Relaxed surfaces of Hf2Te (C2/m)

Miller indices refer to the conventional cell with roughly a = 15.2 Å, b = 3.7 Å, c = 10.1 Å, beta = 90.3°. A slab's termination, or an adsorbate's site, needn't be the most stable one. Unless it was free, the lattice is the bulk crystal's, which may come from another functional.

A (001) slab (16 Hf and 8 Te atoms), relaxed in r2SCAN:
24
Lattice="3.751 0 0 -1.8755 7.6227 0 0 0 32.6285" pbc="T T F"
Te 1.875 5.377 7.538
Hf 0 3.228 7.851
Te 1.875 1.059 8.135
Hf 0 6.092 9.768
Hf 1.875 3.574 10.134
Hf 0 1.185 10.418
Hf 1.875 6.341 12.123
Hf 0 3.963 12.45
Hf 1.875 1.446 12.74
Te 0 6.464 14.372
Te 0 2.134 14.916
Hf 1.875 4.344 15.046
Hf 0 3.278 17.582
Te 1.875 5.489 17.712
Te 1.875 1.159 18.257
Hf 0 6.177 19.889
Hf 1.875 3.66 20.178
Hf 0 1.281 20.505
Hf 1.875 6.437 22.21
Hf 0 4.048 22.494
Hf 1.875 1.531 22.861
Te 0 6.564 24.494
Hf 1.875 4.395 24.778
Te 0 2.246 25.091
